Relaxed structures from a DFT study of AlCl2 adsorbed on Mo(111)

They can include metastable forms and reference structures, such as a clean host or a free molecule. Learned potentials proposed many of the starting structures, and made any amorphous part.

A slab (AlCl2Mo84), relaxed in rev-vdW-DF2 with the first 42 atoms held:
87
Lattice="11.7814 0 0 -5.8907 10.203 0 0 0 25" pbc="T T F"
Mo 9.257 0.486 6
Mo 1.683 1.943 6
Mo 5.891 3.401 6
Mo -1.683 4.859 6
Mo 2.525 6.316 6
Mo 6.732 7.774 6
Mo -0.841 9.231 6
Mo 6.732 0.972 6.909
Mo -0.841 2.429 6.909
Mo 3.366 3.887 6.909
Mo 7.574 5.344 6.909
Mo 0 6.802 6.909
Mo 4.208 8.26 6.909
Mo -3.366 9.717 6.909
Mo 0 0 7.818
Mo 4.208 1.458 7.818
Mo 8.415 2.915 7.818
Mo 0.842 4.373 7.818
Mo 5.049 5.83 7.818
Mo -2.525 7.288 7.818
Mo 1.683 8.745 7.818
Mo 9.257 0.486 8.727
Mo 1.683 1.943 8.727
Mo 5.891 3.401 8.727
Mo -1.683 4.859 8.727
Mo 2.525 6.316 8.727
Mo 6.732 7.774 8.727
Mo -0.841 9.231 8.727
Mo 6.732 0.972 9.636
Mo -0.841 2.429 9.636
Mo 3.366 3.887 9.636
Mo 7.574 5.344 9.636
Mo 0 6.802 9.636
Mo 4.208 8.26 9.636
Mo -3.366 9.717 9.636
Mo 0 0 10.545
Mo 4.208 1.458 10.545
Mo 8.415 2.915 10.545
Mo 0.842 4.373 10.545
Mo 5.049 5.83 10.545
Mo -2.525 7.288 10.545
Mo 1.683 8.745 10.545
Mo 9.25 0.491 11.466
Mo 1.682 1.944 11.459
Mo 5.896 3.405 11.466
Mo -1.683 4.862 11.469
Mo 2.525 6.317 11.468
Mo 6.732 7.768 11.467
Mo -0.84 9.229 11.466
Mo 6.733 0.971 12.391
Mo -0.849 2.426 12.398
Mo 3.37 3.886 12.399
Mo 7.571 5.336 12.403
Mo -0.004 6.798 12.404
Mo 4.207 8.253 12.389
Mo -3.365 9.706 12.397
Mo 5.882 10.192 13.247
Mo 4.213 1.453 13.25
Mo 8.424 2.913 13.299
Mo 0.836 4.373 13.28
Mo 5.032 5.818 13.297
Mo -2.539 7.299 13.288
Mo 1.685 8.752 13.289
Mo 1.688 1.914 14.193
Mo 9.287 0.485 14.283
Mo 5.875 3.376 14.28
Mo -1.686 4.875 14.298
Mo 2.501 6.315 14.292
Mo 6.708 7.774 14.277
Mo -0.847 9.249 14.276
Mo 6.727 0.976 15.019
Mo 7.557 5.339 15.017
Mo -0.022 6.843 15.021
Mo 4.206 8.259 15.019
Mo -3.382 9.732 15.038
Mo -0.82 2.418 15.051
Mo 3.35 3.854 15.05
Mo 8.414 2.926 15.748
Mo 0.825 4.385 15.744
Mo 5.028 5.827 15.747
Mo -2.553 7.301 15.738
Mo 1.681 8.757 15.737
Mo 4.273 1.417 15.853
Mo 5.841 10.123 15.851
Al 1.635 2.019 16.854
Cl 0.341 0.572 18.208
Cl 3.545 1.692 18.205

A slab (AlCl2Mo84), relaxed in rev-vdW-DF2 with the first 42 atoms held:
87
Lattice="11.7814 0 0 -5.8907 10.203 0 0 0 25" pbc="T T F"
Mo 9.257 0.486 6
Mo 1.683 1.943 6
Mo 5.891 3.401 6
Mo -1.683 4.859 6
Mo 2.525 6.316 6
Mo 6.732 7.774 6
Mo -0.841 9.231 6
Mo 6.732 0.972 6.909
Mo -0.841 2.429 6.909
Mo 3.366 3.887 6.909
Mo 7.574 5.344 6.909
Mo 0 6.802 6.909
Mo 4.208 8.26 6.909
Mo -3.366 9.717 6.909
Mo 0 0 7.818
Mo 4.208 1.458 7.818
Mo 8.415 2.915 7.818
Mo 0.842 4.373 7.818
Mo 5.049 5.83 7.818
Mo -2.525 7.288 7.818
Mo 1.683 8.745 7.818
Mo 9.257 0.486 8.727
Mo 1.683 1.943 8.727
Mo 5.891 3.401 8.727
Mo -1.683 4.859 8.727
Mo 2.525 6.316 8.727
Mo 6.732 7.774 8.727
Mo -0.841 9.231 8.727
Mo 6.732 0.972 9.636
Mo -0.841 2.429 9.636
Mo 3.366 3.887 9.636
Mo 7.574 5.344 9.636
Mo 0 6.802 9.636
Mo 4.208 8.26 9.636
Mo -3.366 9.717 9.636
Mo 0 0 10.545
Mo 4.208 1.458 10.545
Mo 8.415 2.915 10.545
Mo 0.842 4.373 10.545
Mo 5.049 5.83 10.545
Mo -2.525 7.288 10.545
Mo 1.683 8.745 10.545
Mo 9.258 0.483 11.466
Mo 1.677 1.948 11.466
Mo 5.89 3.402 11.459
Mo -1.678 4.862 11.466
Mo 2.524 6.32 11.469
Mo 6.733 7.775 11.468
Mo -0.842 9.225 11.467
Mo 6.733 0.961 12.396
Mo -0.841 2.428 12.391
Mo 3.358 3.883 12.397
Mo 7.578 5.343 12.4
Mo -0.003 6.793 12.404
Mo 4.203 8.255 12.404
Mo -3.367 9.71 12.389
Mo 4.199 1.446 13.246
Mo 0.002 0.006 13.288
Mo 8.421 2.911 13.25
Mo 0.851 4.371 13.298
Mo 5.044 5.831 13.28
Mo -2.542 7.275 13.296
Mo 1.669 8.757 13.288
Mo 5.896 3.372 14.193
Mo 9.252 0.503 14.278
Mo 1.714 1.943 14.284
Mo -1.699 4.833 14.28
Mo 2.522 6.333 14.299
Mo 6.709 7.772 14.292
Mo -0.866 9.231 14.277
Mo 6.717 0.986 15.038
Mo -0.846 2.434 15.019
Mo 7.558 5.312 15.05
Mo -0.017 6.797 15.017
Mo 4.186 8.301 15.021
Mo -3.367 9.716 15.019
Mo 3.388 3.875 15.05
Mo -0.002 0.013 15.736
Mo 0.842 4.384 15.747
Mo 5.031 5.842 15.744
Mo -2.546 7.284 15.747
Mo 1.654 8.758 15.737
Mo 4.159 1.378 15.85
Mo 8.48 2.875 15.852
Al 5.839 3.476 16.852
Cl 4.54 2.029 18.207
Cl 7.748 3.159 18.204

A slab (AlCl2Mo84), relaxed in rev-vdW-DF2 with the first 42 atoms held:
87
Lattice="11.7814 0 0 -5.8907 10.203 0 0 0 25" pbc="T T F"
Mo 9.257 0.486 6
Mo 1.683 1.943 6
Mo 5.891 3.401 6
Mo -1.683 4.859 6
Mo 2.525 6.316 6
Mo 6.732 7.774 6
Mo -0.841 9.231 6
Mo 6.732 0.972 6.909
Mo -0.841 2.429 6.909
Mo 3.366 3.887 6.909
Mo 7.574 5.344 6.909
Mo 0 6.802 6.909
Mo 4.208 8.26 6.909
Mo -3.366 9.717 6.909
Mo 0 0 7.818
Mo 4.208 1.458 7.818
Mo 8.415 2.915 7.818
Mo 0.842 4.373 7.818
Mo 5.049 5.83 7.818
Mo -2.525 7.288 7.818
Mo 1.683 8.745 7.818
Mo 9.257 0.486 8.727
Mo 1.683 1.943 8.727
Mo 5.891 3.401 8.727
Mo -1.683 4.859 8.727
Mo 2.525 6.316 8.727
Mo 6.732 7.774 8.727
Mo -0.841 9.231 8.727
Mo 6.732 0.972 9.636
Mo -0.841 2.429 9.636
Mo 3.366 3.887 9.636
Mo 7.574 5.344 9.636
Mo 0 6.802 9.636
Mo 4.208 8.26 9.636
Mo -3.366 9.717 9.636
Mo 0 0 10.545
Mo 4.208 1.458 10.545
Mo 8.415 2.915 10.545
Mo 0.842 4.373 10.545
Mo 5.049 5.83 10.545
Mo -2.525 7.288 10.545
Mo 1.683 8.745 10.545
Mo 9.249 0.488 11.466
Mo 1.682 1.948 11.46
Mo 5.896 3.407 11.467
Mo -1.68 4.85 11.466
Mo 2.525 6.317 11.475
Mo 6.731 7.766 11.462
Mo -0.836 9.225 11.46
Mo -3.368 9.714 12.336
Mo 6.724 0.973 12.401
Mo -0.844 2.418 12.399
Mo 3.368 3.879 12.404
Mo 7.575 5.34 12.402
Mo -0.004 6.794 12.404
Mo 4.207 8.261 12.404
Mo 4.2 1.454 13.244
Mo -5.888 10.202 13.245
Mo 8.413 2.913 13.3
Mo 0.835 4.369 13.296
Mo 5.037 5.829 13.299
Mo -2.525 7.278 13.263
Mo 1.682 8.745 13.297
Mo 1.676 1.934 14.244
Mo 6.712 7.771 14.244
Mo -0.838 9.236 14.243
Mo 9.276 0.481 14.275
Mo 5.868 3.383 14.282
Mo -1.696 4.864 14.291
Mo 2.512 6.316 14.303
Mo 6.697 0.976 15.028
Mo -0.83 2.39 15.03
Mo 3.366 3.84 15.031
Mo 7.565 5.358 15.025
Mo -0.029 6.811 15.032
Mo 4.229 8.289 15.037
Mo -3.376 9.722 14.965
Mo 8.408 2.917 15.739
Mo 0.824 4.372 15.736
Mo 5.031 5.822 15.738
Mo 1.677 8.748 15.737
Mo -2.553 7.334 15.78
Mo 0.002 0.005 15.859
Mo 4.18 1.451 15.852
Al -3.273 9.39 17.532
Cl 3.93 0.908 18.316
Cl -5.37 9.919 18.32
